Relaxed structures from a DFT study of V on Si's site at the Si core of the basal 90° Shockley partial in SiC (P63mc)

They can include metastable forms and reference structures, such as a clean host or a free molecule. Learned potentials proposed many of the starting structures, and made any amorphous part.

The defect in the dipole's cell (C448Si447V, net moment 1 μB), relaxed in r2SCAN:
896
Lattice="19.5527 -20.1928 -1.5565 17.7566 20.1928 1.5522 0 0 12.3107" pbc="T T T"
C 8.89 -5.503 -0.065
C 17.579 -17.963 -0.016
Si 19.37 -17.341 -0.011
C 19.456 -15.448 -0.012
Si 15.942 -14.79 -0.013
Si 21.244 -14.823 -0.013
C 15.973 -12.9 -0.013
C 21.285 -12.921 -0.015
Si 14.209 -12.269 -0.013
Si 19.513 -12.287 -0.013
Si 24.854 -12.311 -0.021
C 14.206 -10.397 -0.014
C 19.522 -10.395 -0.013
C 24.866 -10.399 -0.015
Si 12.43 -9.787 -0.016
Si 17.744 -9.763 -0.012
Si 23.084 -9.756 -0.013
Si 28.433 -9.762 -0.017
C 12.412 -7.914 -0.021
C 17.721 -7.871 -0.011
C 23.076 -7.845 -0.01
C 28.442 -7.833 -0.01
Si 8.883 -7.352 -0.037
Si 14.172 -7.28 -0.013
Si 19.49 -7.24 -0.01
Si 24.858 -7.2 -0.009
Si 30.234 -7.207 -0.019
C 14.13 -5.403 -0.01
C 19.437 -5.35 -0.008
C 24.83 -5.287 -0.004
C 30.258 -5.289 -0.023
Si 10.645 -4.886 -0.021
Si 5.409 -4.812 -0.023
Si 15.875 -4.747 -0.007
Si 21.202 -4.706 -0.008
Si 32.078 -4.687 -0.013
Si 26.62 -4.622 0.026
C 10.653 -3.055 -0.01
C 5.49 -2.925 -0.02
C 15.774 -2.856 0.001
C 21.088 -2.811 -0.009
C 32.155 -2.78 -0.018
Si 13.989 -2.253 0.003
Si 3.79 -2.238 0.009
Si 19.268 -2.198 -0.004
Si 24.656 -2.114 0.014
Si 30.363 -2.108 -0.03
C 13.786 -0.365 0.027
C 19.06 -0.312 0
C 36.008 -0.302 -0.007
C 26.568 -2.681 0.079
C 4.054 -0.345 0.069
Si 5.932 0.243 0.121
Si 11.992 0.23 0.07
V 27.347 0.452 0.309
Si 9.407 0.205 1.2
C 8.072 -3.027 1.361
C 8.969 2.096 1.411
C 20.232 -17.979 1.531
C 22.121 -15.466 1.527
C 16.808 -15.43 1.525
Si 23.921 -14.851 1.52
Si 18.586 -14.806 1.525
C 13.328 -12.877 1.526
C 18.625 -12.911 1.525
C 23.954 -12.94 1.52
Si 16.859 -12.278 1.525
Si 22.179 -12.295 1.524
C 11.55 -10.408 1.524
C 16.861 -10.395 1.525
C 22.191 -10.395 1.525
C 27.54 -10.41 1.521
Si 9.773 -9.806 1.521
Si 15.086 -9.773 1.525
Si 20.409 -9.761 1.527
Si 25.761 -9.756 1.524
C 9.765 -7.941 1.509
C 15.064 -7.89 1.524
C 20.392 -7.861 1.529
C 25.761 -7.834 1.529
Si 11.53 -7.323 1.524
Si 16.825 -7.254 1.528
Si 22.167 -7.226 1.529
Si 27.548 -7.19 1.533
C 6.257 -5.455 1.514
C 11.509 -5.462 1.528
C 16.773 -5.369 1.531
C 22.119 -5.331 1.531
C 27.553 -5.269 1.545
Si 8.029 -4.876 1.455
Si 13.242 -4.785 1.528
Si 18.527 -4.725 1.532
Si 23.892 -4.677 1.533
Si 29.381 -4.658 1.53
C 2.888 -2.87 1.54
C 13.168 -2.895 1.541
C 18.414 -2.832 1.535
C 23.779 -2.781 1.535
C 29.443 -2.761 1.529
Si 6.372 -2.358 1.524
Si 11.396 -2.31 1.525
Si 16.611 -2.215 1.541
Si 21.942 -2.175 1.533
Si 33.111 -2.17 1.526
C 1.344 -0.316 1.549
C 21.703 -0.293 1.531
C 33.354 -0.277 1.5
Si 19.901 0.328 1.54
Si 35.158 0.338 1.523
Si 29.905 0.431 1.517
Si 25.149 0.507 1.461
C 3.354 2.194 1.549
C 14.384 2.179 1.549
C 19.73 2.221 1.542
Si 5.183 2.797 1.543
Si 10.754 2.758 1.514
Si 16.156 2.822 1.545
Si 21.475 2.864 1.541
Si 31.861 2.905 1.541
C 5.25 4.697 1.534
C 10.689 4.66 1.529
C 16.07 4.713 1.542
C 21.4 4.749 1.544
C 31.925 4.788 1.54
Si 7.057 5.307 1.507
Si 12.471 5.316 1.538
Si 17.84 5.356 1.542
Si 23.152 5.4 1.549
Si 28.428 5.46 1.544
C 7.078 7.229 1.525
C 12.445 7.227 1.539
C 17.799 7.251 1.542
C 23.121 7.281 1.545
C 28.428 7.325 1.54
Si 10.656 7.854 1.536
Si 16.014 7.87 1.542
Si 21.344 7.886 1.543
Si 26.653 7.916 1.545
C 10.659 9.772 1.54
C 16.008 9.766 1.542
C 21.33 9.765 1.541
C 26.645 9.778 1.536
Si 14.23 10.403 1.542
Si 19.559 10.396 1.542
Si 24.868 10.383 1.538
C 14.251 12.31 1.545
C 19.572 12.287 1.543
C 24.866 12.251 1.533
Si 16.04 12.931 1.545
Si 21.348 12.899 1.54
C 16.094 14.826 1.547
C 21.389 14.781 1.541
Si 17.891 15.451 1.548
Si 27.635 -2.12 1.628
C 11.156 -0.42 1.591
C 16.394 -0.33 1.558
Si 3.152 0.303 1.566
Si 14.572 0.286 1.582
C 30.082 2.312 1.552
C 24.928 2.366 1.558
Si 26.676 2.96 1.589
C 26.673 4.833 1.57
C 18.002 17.347 1.554
Si 16.253 17.996 1.551
C 6.745 -0.522 1.757
C 28.096 -0.3 1.881
C 8.277 -0.526 2.47
Si 8.808 -2.357 2.904
Si 8.883 -7.339 3.043
C 8.879 -5.478 3.018
Si 10.618 -4.83 3.048
C 24.397 -0.245 3.022
C 30.79 -0.236 3.008
Si 32.55 0.368 3.046
Si 7.943 2.719 2.97
C 7.955 4.642 3.024
C 17.575 -17.962 3.063
Si 19.367 -17.34 3.067
C 19.454 -15.447 3.065
Si 15.952 -14.778 3.065
Si 21.242 -14.822 3.064
C 15.979 -12.894 3.065
C 21.283 -12.92 3.063
Si 14.21 -12.273 3.066
Si 19.512 -12.287 3.065
Si 24.856 -12.313 3.057
C 14.208 -10.401 3.065
C 19.521 -10.395 3.066
C 24.867 -10.4 3.062
Si 12.433 -9.792 3.062
Si 17.743 -9.765 3.065
Si 23.084 -9.758 3.065
Si 28.433 -9.761 3.063
C 12.419 -7.924 3.057
C 17.72 -7.872 3.067
C 23.075 -7.848 3.067
C 28.442 -7.832 3.072
Si 14.174 -7.281 3.062
Si 19.489 -7.241 3.068
Si 24.856 -7.204 3.068
Si 30.234 -7.206 3.073
C 14.133 -5.404 3.063
C 19.435 -5.351 3.071
C 24.827 -5.295 3.07
C 30.26 -5.288 3.082
Si 5.409 -4.818 3.063
Si 15.874 -4.745 3.07
Si 21.2 -4.708 3.07
Si 32.083 -4.693 3.072
Si 26.615 -4.632 3.08
C 5.496 -2.94 3.071
C 10.575 -2.935 3.055
C 15.771 -2.852 3.077
C 21.081 -2.816 3.071
C 32.172 -2.795 3.076
C 26.554 -2.707 3.09
Si 3.785 -2.248 3.079
Si 13.98 -2.246 3.085
Si 19.265 -2.198 3.074
Si 24.673 -2.126 3.054
Si 30.395 -2.106 3.065
C 13.701 -0.364 3.139
C 3.972 -0.349 3.108
C 19.05 -0.314 3.072
C 35.999 -0.301 3.072
Si 5.766 0.241 3.145
Si 0.503 0.322 3.091
Si 17.25 0.312 3.085
Si 22.554 0.358 3.055
C 6.069 2.131 3.066
C 11.664 2.121 3.085
C 17.073 2.205 3.081
C 22.359 2.245 3.083
C 32.709 2.261 3.073
Si 2.488 2.831 3.091
Si 13.455 2.783 3.089
Si 18.828 2.843 3.078
Si 24.079 2.923 3.1
Si 34.486 2.874 3.074
Si 29.28 3.009 3.096
C 13.379 4.682 3.079
C 18.743 4.731 3.08
C 24.035 4.796 3.097
C 29.303 4.858 3.081
Si 9.76 5.279 3.063
Si 15.159 5.336 3.081
Si 20.503 5.374 3.081
Si 25.788 5.44 3.1
Si 31.073 5.442 3.08
C 9.759 7.208 3.073
C 15.123 7.239 3.081
C 20.465 7.262 3.081
C 25.772 7.309 3.087
Si 7.979 7.862 3.068
Si 13.334 7.861 3.08
Si 18.685 7.878 3.08
Si 23.996 7.902 3.083
Si 29.311 7.922 3.079
C 13.333 9.768 3.081
C 18.673 9.766 3.08
C 23.985 9.77 3.077
Si 11.554 10.419 3.08
Si 16.899 10.4 3.081
Si 22.212 10.39 3.079
C 11.568 12.344 3.083
C 16.919 12.298 3.083
C 22.217 12.271 3.078
Si 18.7 12.919 3.082
Si 23.991 12.869 3.072
Si 13.366 12.953 3.082
C 18.753 14.809 3.085
C 13.409 14.855 3.084
Si 20.539 15.428 3.083
Si 15.22 15.469 3.085
C 15.323 17.368 3.087
Si 18.91 17.98 3.093
Si 11.822 0.22 3.186
C 27.538 2.375 3.156
Si 27.876 0.568 3.518
Si 8.34 0.214 4.292
C 8.057 -3.006 4.494
Si 29.975 0.549 4.496
C 8.797 2.082 4.501
C 20.23 -17.978 4.605
Si 22.038 -17.359 4.609
C 22.12 -15.464 4.602
C 16.807 -15.432 4.604
Si 18.586 -14.808 4.605
Si 23.92 -14.85 4.595
C 13.324 -12.886 4.605
C 18.624 -12.912 4.604
C 23.954 -12.939 4.595
Si 16.858 -12.278 4.605
Si 22.179 -12.295 4.601
C 11.551 -10.407 4.601
C 16.861 -10.395 4.605
C 22.191 -10.395 4.603
C 27.539 -10.411 4.598
Si 9.774 -9.806 4.596
Si 15.085 -9.772 4.603
Si 20.41 -9.761 4.604
Si 25.761 -9.756 4.602
C 9.766 -7.943 4.582
C 15.063 -7.888 4.603
C 20.392 -7.86 4.606
C 25.76 -7.833 4.607
Si 11.529 -7.321 4.587
Si 16.824 -7.254 4.605
Si 22.169 -7.224 4.607
Si 27.544 -7.183 4.612
C 6.257 -5.462 4.595
C 11.508 -5.456 4.581
C 16.772 -5.369 4.608
C 22.123 -5.327 4.609
C 27.534 -5.25 4.625
Si 8.021 -4.867 4.554
Si 13.248 -4.796 4.602
Si 18.526 -4.725 4.61
Si 23.9 -4.673 4.609
Si 29.336 -4.605 4.608
C 2.89 -2.865 4.619
C 13.183 -2.916 4.612
C 18.412 -2.832 4.613
C 23.803 -2.771 4.606
C 29.331 -2.628 4.605
Si 11.416 -2.363 4.625
Si 6.376 -2.299 4.607
Si 16.612 -2.216 4.617
Si 21.947 -2.173 4.607
Si 33.123 -2.172 4.605
C 1.358 -0.317 4.639
C 16.407 -0.33 4.623
C 21.691 -0.293 4.585
C 33.353 -0.279 4.599
Si 14.597 0.288 4.64
Si 19.892 0.328 4.604
Si 35.156 0.339 4.612
Si 25.107 0.384 4.613
C 3.368 2.189 4.633
C 14.4 2.181 4.622
C 19.722 2.221 4.617
C 24.96 2.284 4.636
C 30.149 2.399 4.622
Si 10.685 2.685 4.598
Si 5.203 2.782 4.626
Si 16.164 2.825 4.62
Si 21.465 2.865 4.617
Si 31.896 2.943 4.617
C 10.656 4.62 4.609
C 5.257 4.687 4.614
C 16.074 4.715 4.619
C 21.396 4.751 4.62
C 26.664 4.837 4.646
C 31.944 4.814 4.617
Si 7.065 5.294 4.586
Si 12.454 5.296 4.615
Si 17.843 5.357 4.619
Si 23.144 5.415 4.624
Si 28.427 5.452 4.629
C 7.081 7.221 4.603
C 12.437 7.216 4.617
C 17.801 7.252 4.619
C 23.116 7.29 4.621
C 28.427 7.319 4.621
Si 10.654 7.854 4.613
Si 16.015 7.871 4.619
Si 21.341 7.89 4.62
Si 26.652 7.915 4.622
C 10.658 9.772 4.617
C 16.008 9.766 4.619
C 21.328 9.767 4.618
C 26.644 9.776 4.613
Si 14.23 10.405 4.619
Si 19.558 10.397 4.619
Si 24.869 10.385 4.615
C 14.251 12.313 4.621
C 19.571 12.287 4.62
C 24.867 12.256 4.61
Si 16.04 12.932 4.621
Si 21.347 12.898 4.618
C 16.094 14.827 4.623
C 21.388 14.779 4.62
Si 17.891 15.452 4.624
C 18.002 17.35 4.63
Si 16.251 17.996 4.627
Si 27.373 -2.069 4.675
C 6.594 -0.402 4.686
Si 3.179 0.298 4.665
Si 26.67 2.978 4.674
C 11.026 -0.533 4.835
C 26.873 -0.24 4.823
C 9.483 -0.554 5.511
Si 8.975 -2.385 5.969
C 17.581 -17.964 6.14
Si 19.372 -17.341 6.145
C 19.457 -15.448 6.143
Si 15.941 -14.792 6.142
Si 21.245 -14.823 6.142
C 15.972 -12.902 6.142
C 21.285 -12.921 6.141
Si 14.207 -12.271 6.141
Si 19.514 -12.287 6.142
Si 24.854 -12.311 6.134
C 14.206 -10.398 6.141
C 19.521 -10.395 6.143
C 24.866 -10.4 6.14
Si 12.43 -9.787 6.139
Si 17.743 -9.763 6.143
Si 23.084 -9.757 6.142
Si 28.434 -9.764 6.138
C 12.412 -7.913 6.134
C 17.721 -7.871 6.144
C 23.075 -7.846 6.145
C 28.443 -7.836 6.144
Si 8.883 -7.352 6.118
Si 14.172 -7.28 6.142
Si 19.49 -7.24 6.145
Si 24.857 -7.201 6.147
Si 30.235 -7.207 6.136
C 8.89 -5.503 6.091
C 14.131 -5.403 6.145
C 19.436 -5.35 6.148
C 30.26 -5.29 6.131
Si 10.645 -4.886 6.135
Si 5.408 -4.812 6.132
Si 15.875 -4.746 6.148
Si 21.2 -4.707 6.148
Si 32.081 -4.69 6.141
C 10.653 -3.055 6.145
C 5.49 -2.925 6.135
C 21.084 -2.811 6.147
C 32.163 -2.784 6.136
Si 30.377 -2.108 6.124
C 24.228 -0.263 6.116
C 36.006 -0.302 6.147
C 30.662 -0.217 6.082
Si 22.485 0.35 6.135
Si 32.503 0.373 6.124
C 11.691 2.122 6.141
Si 7.954 2.723 6.089
C 7.959 4.645 6.124
Si 9.761 5.282 6.143
Si 7.979 7.862 6.145
C 24.828 -5.29 6.153
Si 26.617 -4.624 6.185
C 15.775 -2.855 6.156
C 26.561 -2.692 6.245
Si 13.99 -2.252 6.158
Si 3.789 -2.238 6.164
Si 19.265 -2.197 6.151
Si 24.639 -2.119 6.172
C 13.787 -0.365 6.182
C 4.054 -0.345 6.225
C 19.054 -0.312 6.154
Si 11.993 0.229 6.225
Si 0.497 0.323 6.165
Si 17.242 0.312 6.166
C 6.1 2.14 6.182
C 17.069 2.204 6.162
C 22.346 2.246 6.153
C 32.703 2.259 6.153
C 27.515 2.355 6.223
Si 13.467 2.795 6.152
Si 18.827 2.841 6.159
Si 24.065 2.935 6.155
Si 34.484 2.87 6.156
Si 29.269 2.952 6.173
C 13.384 4.689 6.155
C 18.743 4.729 6.159
C 24.029 4.804 6.157
C 29.295 4.824 6.166
Si 15.162 5.339 6.156
Si 20.503 5.373 6.159
Si 25.782 5.446 6.176
Si 31.065 5.429 6.157
C 9.76 7.21 6.151
C 15.125 7.241 6.157
C 20.464 7.262 6.159
C 25.77 7.313 6.164
Si 13.336 7.86 6.154
Si 18.684 7.878 6.159
Si 23.994 7.904 6.16
Si 29.312 7.924 6.157
C 13.335 9.765 6.156
C 18.673 9.766 6.158
C 23.984 9.771 6.155
Si 11.556 10.414 6.157
Si 16.899 10.4 6.159
Si 22.212 10.391 6.157
C 11.574 12.332 6.16
C 16.918 12.299 6.16
C 22.217 12.27 6.156
Si 13.369 12.949 6.161
Si 18.7 12.919 6.16
Si 23.991 12.866 6.151
C 13.416 14.85 6.164
C 18.753 14.81 6.162
Si 20.539 15.431 6.161
Si 15.223 15.468 6.163
C 15.331 17.366 6.166
Si 18.912 17.981 6.173
Si 5.932 0.243 6.276
Si 27.163 0.54 6.532
Si 9.407 0.205 7.356
C 8.072 -3.027 7.516
Si 8.029 -4.876 7.611
Si 25.072 0.536 7.57
C 8.969 2.096 7.567
C 20.232 -17.979 7.687
C 22.121 -15.466 7.683
C 16.809 -15.43 7.68
Si 23.921 -14.851 7.676
Si 18.586 -14.807 7.68
C 13.328 -12.878 7.681
C 18.625 -12.911 7.68
C 23.954 -12.94 7.675
Si 16.858 -12.279 7.68
Si 22.179 -12.296 7.679
C 11.55 -10.406 7.679
C 16.861 -10.395 7.68
C 22.191 -10.395 7.681
C 27.54 -10.41 7.676
Si 9.773 -9.805 7.677
Si 15.086 -9.773 7.68
Si 20.409 -9.761 7.682
Si 25.761 -9.757 7.679
C 9.765 -7.941 7.665
C 15.064 -7.89 7.679
C 20.391 -7.862 7.684
C 25.762 -7.835 7.684
Si 11.53 -7.323 7.679
Si 16.825 -7.254 7.683
Si 22.167 -7.226 7.684
Si 27.55 -7.194 7.687
C 6.256 -5.455 7.669
C 11.509 -5.462 7.683
C 16.773 -5.369 7.687
C 22.117 -5.332 7.687
C 27.559 -5.277 7.697
Si 13.242 -4.785 7.684
Si 18.527 -4.724 7.688
Si 23.89 -4.678 7.69
Si 29.385 -4.659 7.685
C 2.887 -2.87 7.695
C 13.168 -2.894 7.696
C 18.414 -2.831 7.692
C 23.772 -2.784 7.694
C 29.456 -2.762 7.684
Si 6.372 -2.358 7.68
Si 11.397 -2.31 7.68
Si 16.611 -2.215 7.698
Si 21.937 -2.175 7.69
Si 33.116 -2.172 7.681
C 11.156 -0.42 7.747
C 1.343 -0.316 7.704
C 16.395 -0.329 7.715
C 21.686 -0.293 7.689
C 33.359 -0.279 7.658
Si 3.151 0.303 7.721
Si 14.573 0.286 7.739
Si 19.892 0.329 7.697
Si 35.161 0.338 7.68
Si 29.935 0.397 7.671
C 3.353 2.194 7.705
C 14.384 2.179 7.705
C 19.726 2.221 7.698
C 30.087 2.291 7.708
C 24.91 2.39 7.706
Si 5.183 2.797 7.698
Si 10.754 2.757 7.669
Si 16.156 2.822 7.701
Si 21.47 2.866 7.696
Si 31.861 2.897 7.695
Si 26.662 2.997 7.75
C 5.25 4.697 7.689
C 10.689 4.66 7.685
C 16.07 4.713 7.697
C 21.397 4.75 7.699
C 31.924 4.783 7.695
C 26.665 4.852 7.723
Si 7.057 5.307 7.662
Si 12.471 5.316 7.693
Si 17.841 5.355 7.698
Si 23.147 5.406 7.704
Si 28.427 5.463 7.7
C 7.078 7.229 7.68
C 12.445 7.227 7.694
C 17.8 7.251 7.697
C 23.119 7.285 7.7
C 28.427 7.327 7.695
Si 10.656 7.853 7.691
Si 16.015 7.87 7.697
Si 21.343 7.888 7.698
Si 26.651 7.919 7.7
C 10.659 9.771 7.695
C 16.008 9.765 7.697
C 21.329 9.766 7.696
C 26.645 9.78 7.691
Si 14.23 10.403 7.697
Si 19.558 10.397 7.697
Si 24.868 10.384 7.693
C 14.251 12.31 7.7
C 19.572 12.288 7.698
C 24.866 12.252 7.688
Si 16.04 12.931 7.7
Si 21.347 12.899 7.696
C 16.095 14.825 7.702
C 21.389 14.781 7.696
Si 17.891 15.451 7.703
C 18.003 17.347 7.708
Si 16.254 17.996 7.705
Si 27.662 -2.1 7.752
C 6.745 -0.522 7.912
C 28.174 -0.243 7.862
C 8.277 -0.526 8.625
Si 8.808 -2.357 9.059
Si 7.943 2.719 9.125
C 17.574 -17.962 9.219
Si 19.367 -17.34 9.223
C 19.453 -15.447 9.22
Si 15.952 -14.778 9.219
Si 21.242 -14.822 9.22
C 15.979 -12.894 9.22
C 21.283 -12.92 9.218
Si 14.211 -12.271 9.22
Si 19.512 -12.287 9.22
Si 24.856 -12.313 9.212
C 14.209 -10.399 9.219
C 19.521 -10.395 9.221
C 24.867 -10.401 9.218
Si 12.433 -9.792 9.217
Si 17.743 -9.765 9.221
Si 23.085 -9.758 9.22
Si 28.434 -9.762 9.218
C 12.419 -7.924 9.213
C 17.72 -7.872 9.222
C 23.076 -7.847 9.223
C 28.443 -7.834 9.227
Si 8.883 -7.339 9.199
Si 14.174 -7.281 9.217
Si 19.489 -7.241 9.223
Si 24.857 -7.203 9.223
Si 30.235 -7.208 9.229
C 8.879 -5.478 9.174
C 14.133 -5.404 9.219
C 19.435 -5.351 9.226
C 24.829 -5.295 9.224
C 30.263 -5.291 9.236
Si 5.409 -4.818 9.218
Si 10.618 -4.83 9.203
Si 15.874 -4.744 9.226
Si 21.2 -4.707 9.227
Si 32.087 -4.696 9.227
Si 26.62 -4.633 9.221
C 5.495 -2.94 9.227
C 10.575 -2.935 9.21
C 15.771 -2.851 9.233
C 21.082 -2.814 9.23
C 32.181 -2.8 9.231
C 26.569 -2.713 9.214
Si 3.784 -2.248 9.234
Si 13.98 -2.246 9.24
Si 19.265 -2.198 9.232
Si 24.682 -2.12 9.199
Si 30.41 -2.112 9.222
C 19.052 -0.314 9.234
C 35.999 -0.301 9.23
C 24.391 -0.237 9.157
C 30.809 -0.245 9.175
Si 0.503 0.322 9.248
Si 17.251 0.312 9.244
Si 22.551 0.36 9.206
Si 32.559 0.364 9.209
C 6.069 2.131 9.221
C 11.664 2.121 9.24
C 17.073 2.205 9.238
C 22.355 2.248 9.237
C 32.712 2.258 9.229
Si 2.488 2.831 9.246
Si 13.455 2.783 9.244
Si 18.829 2.843 9.236
Si 34.487 2.873 9.229
Si 29.279 3.003 9.24
C 7.955 4.642 9.18
C 13.379 4.682 9.235
C 18.744 4.731 9.236
C 29.303 4.855 9.233
Si 9.76 5.279 9.219
Si 15.159 5.336 9.237
Si 20.504 5.374 9.238
Si 31.072 5.441 9.233
C 9.759 7.208 9.229
C 15.124 7.239 9.236
C 20.465 7.263 9.237
C 25.77 7.317 9.241
Si 7.979 7.862 9.223
Si 13.335 7.861 9.236
Si 18.685 7.878 9.236
Si 23.994 7.905 9.239
Si 29.312 7.924 9.234
C 13.333 9.767 9.237
C 18.673 9.766 9.236
C 23.983 9.771 9.233
Si 11.554 10.418 9.235
Si 16.899 10.4 9.236
Si 22.211 10.391 9.235
C 11.569 12.343 9.238
C 16.919 12.298 9.238
C 22.217 12.271 9.234
Si 18.7 12.919 9.238
Si 23.99 12.869 9.227
Si 13.366 12.951 9.237
C 18.753 14.809 9.24
C 13.411 14.852 9.239
Si 20.538 15.428 9.238
Si 15.221 15.468 9.241
C 15.327 17.367 9.242
Si 18.91 17.98 9.248
C 13.701 -0.364 9.295
C 3.972 -0.349 9.264
Si 5.766 0.241 9.3
Si 11.822 0.22 9.342
C 27.529 2.381 9.287
Si 24.071 2.934 9.255
C 24.031 4.805 9.253
Si 25.783 5.451 9.256
Si 27.861 0.563 9.551
Si 8.34 0.214 10.447
C 8.057 -3.006 10.65
Si 29.957 0.549 10.635
C 9.766 -7.943 10.737
Si 11.529 -7.321 10.743
C 11.508 -5.456 10.736
Si 8.021 -4.867 10.71
C 21.712 -0.292 10.749
Si 25.127 0.395 10.744
C 8.797 2.082 10.657
Si 7.065 5.294 10.742
C 20.23 -17.978 10.761
Si 22.038 -17.359 10.764
C 22.12 -15.464 10.757
C 16.806 -15.432 10.759
Si 18.585 -14.808 10.76
Si 23.92 -14.85 10.751
C 13.328 -12.879 10.759
C 18.624 -12.911 10.759
C 23.954 -12.939 10.751
Si 16.859 -12.278 10.76
Si 22.179 -12.295 10.756
C 11.551 -10.407 10.756
C 16.861 -10.395 10.76
C 22.191 -10.395 10.759
C 27.539 -10.411 10.754
Si 9.774 -9.807 10.752
Si 15.086 -9.771 10.758
Si 20.41 -9.76 10.76
Si 25.761 -9.755 10.757
C 15.063 -7.888 10.758
C 20.393 -7.859 10.762
C 25.761 -7.832 10.762
Si 16.824 -7.254 10.761
Si 22.17 -7.223 10.762
Si 27.544 -7.182 10.766
C 6.257 -5.462 10.751
C 16.772 -5.369 10.764
C 22.127 -5.325 10.764
C 27.534 -5.248 10.776
Si 13.248 -4.796 10.758
Si 18.527 -4.725 10.765
Si 23.905 -4.669 10.763
Si 29.338 -4.608 10.76
C 2.89 -2.865 10.775
C 13.182 -2.916 10.768
C 18.412 -2.833 10.77
C 23.815 -2.765 10.759
C 29.335 -2.634 10.753
Si 11.415 -2.363 10.78
Si 6.376 -2.299 10.762
Si 16.613 -2.216 10.773
Si 21.956 -2.173 10.762
Si 33.124 -2.172 10.763
Si 27.379 -2.076 10.796
C 6.594 -0.402 10.841
C 1.359 -0.317 10.795
C 16.408 -0.33 10.78
C 26.863 -0.276 10.807
C 33.355 -0.279 10.763
Si 3.179 0.298 10.821
Si 14.598 0.288 10.796
Si 19.902 0.328 10.765
Si 35.157 0.339 10.772
C 3.368 2.189 10.788
C 14.4 2.181 10.778
C 19.726 2.22 10.774
C 24.962 2.29 10.78
C 30.145 2.397 10.769
Si 10.685 2.685 10.753
Si 5.203 2.782 10.782
Si 16.164 2.825 10.776
Si 21.469 2.864 10.775
Si 31.894 2.941 10.768
Si 26.673 2.981 10.817
C 10.656 4.62 10.764
C 5.257 4.687 10.769
C 16.074 4.715 10.774
C 21.397 4.75 10.777
C 26.665 4.844 10.791
C 31.944 4.813 10.77
Si 12.454 5.296 10.77
Si 17.843 5.357 10.775
Si 23.146 5.414 10.784
Si 28.429 5.456 10.78
C 7.081 7.221 10.758
C 12.437 7.216 10.772
C 17.801 7.252 10.775
C 23.117 7.289 10.779
C 28.428 7.323 10.774
Si 10.654 7.854 10.768
Si 16.016 7.871 10.774
Si 21.342 7.89 10.776
Si 26.652 7.916 10.779
C 10.659 9.772 10.772
C 16.008 9.766 10.775
C 21.328 9.767 10.774
C 26.644 9.776 10.769
Si 14.231 10.405 10.775
Si 19.558 10.397 10.775
Si 24.869 10.386 10.771
C 14.251 12.313 10.777
C 19.571 12.287 10.776
C 24.867 12.256 10.765
Si 16.04 12.931 10.777
Si 21.346 12.898 10.774
C 16.094 14.826 10.779
C 21.388 14.779 10.775
Si 17.891 15.452 10.78
C 18.002 17.35 10.786
Si 16.251 17.996 10.784
C 11.026 -0.533 10.99
C 9.483 -0.554 11.667
Si 8.974 -2.385 12.124
C 30.63 -0.212 12.242
Si 7.954 2.723 12.244
C 24.292 -0.249 12.28
Si 0.498 0.323 12.321
Si 17.245 0.312 12.322
Si 22.521 0.356 12.298
Si 32.493 0.376 12.281
C 6.1 2.14 12.337
C 11.691 2.122 12.296
C 17.071 2.204 12.318
C 22.357 2.246 12.311
C 32.697 2.261 12.308
Si 13.467 2.795 12.308
Si 18.829 2.841 12.315
Si 24.081 2.923 12.314
Si 34.481 2.871 12.311
Si 29.276 2.977 12.316
C 7.959 4.645 12.279
C 13.384 4.689 12.31
C 18.744 4.729 12.315
C 24.036 4.795 12.315
C 29.307 4.844 12.317
Si 9.761 5.283 12.298
Si 15.162 5.339 12.311
Si 20.504 5.372 12.316
Si 25.79 5.438 12.333
Si 31.072 5.438 12.311
C 9.76 7.21 12.306
C 15.125 7.241 12.312
C 20.465 7.262 12.315
C 25.773 7.308 12.32
Si 7.979 7.862 12.3
Si 13.336 7.86 12.31
Si 18.685 7.878 12.314
Si 23.997 7.902 12.317
Si 29.313 7.923 12.312
C 13.335 9.765 12.312
C 18.673 9.765 12.314
C 23.985 9.769 12.311
Si 11.556 10.414 12.312
Si 16.899 10.4 12.314
Si 22.212 10.39 12.312
C 11.574 12.331 12.316
C 16.918 12.299 12.316
C 22.217 12.27 12.311
Si 13.369 12.949 12.318
Si 18.7 12.919 12.315
Si 23.991 12.866 12.306
C 13.416 14.85 12.321
C 18.753 14.81 12.318
Si 20.539 15.43 12.317
Si 15.223 15.467 12.32
C 15.331 17.366 12.323
Si 18.912 17.981 12.328
C 27.534 2.407 12.353
